Relaxed structures from a DFT study of the aqueous cleavage of the Si-O bond of Si(OH)3-OSiH3 (a cluster model of SiO2) by acid hydrolysis with H3O⁺; no further explicit waters

They can include metastable forms and fragments. Learned potentials proposed many of the starting structures.

The reactants' complex (9 H, 5 O and 2 Si atoms, charge +1, singlet), relaxed in B3LYP-D4 in a continuum of water:
16
pbc="F F F"
O 1.694 1.893 0.87
Si 0.476 1.336 -0.047
O 0.198 2.562 -1.073
O -0.867 0.992 0.877
O 0.78 -0.052 -0.795
Si 1.274 -1.61 -1.008
O -2.19 -1.113 0.991
H 2.049 1.348 1.589
H -0.473 2.471 -1.766
H -1.266 1.683 1.432
H 0.425 -2.501 -0.18
H 2.691 -1.736 -0.598
H 1.121 -1.946 -2.44
H -1.615 -0.225 0.925
H -2.709 -1.22 0.169
H -1.588 -1.882 1.054

The products' complex (9 H, 5 O and 2 Si atoms, charge +1, singlet), relaxed in B3LYP-D4 in a continuum of water:
16
pbc="F F F"
O 1.069 -0.326 0.853
Si 1.592 0.479 -0.458
O 2.128 1.989 -0.203
O 2.819 -0.211 -1.264
O -1.842 -0.59 -0.39
Si -2.134 -0.59 1.327
O 0.17 0.463 -1.326
H 1.654 -0.506 1.603
H 1.567 2.625 0.266
H 2.761 -1.142 -1.527
H -1.399 -1.715 1.929
H -3.594 -0.756 1.433
H -1.657 0.735 1.746
H 0.071 0.944 -2.164
H -2.223 -1.267 -0.981
H -0.98 -0.132 -0.844

An intermediate (9 H, 5 O and 2 Si atoms, charge +1, singlet), relaxed in B3LYP-D4 in a continuum of water:
16
pbc="F F F"
O -0.567 0.295 1.844
Si -0.73 -0.018 0.246
O -1.634 0.982 -0.682
O -0.033 -1.333 -0.435
O 0.902 0.871 -0.202
Si 2.352 0.134 -0.802
O -2.298 -0.977 0.702
H 0.256 0.698 2.157
H -1.186 1.58 -1.298
H -0.443 -2.204 -0.332
H 2.766 -0.901 0.159
H 3.3 1.267 -0.831
H 2.087 -0.389 -2.152
H -2.667 -0.849 1.596
H -3.042 -0.99 0.072
H 0.938 1.833 -0.042
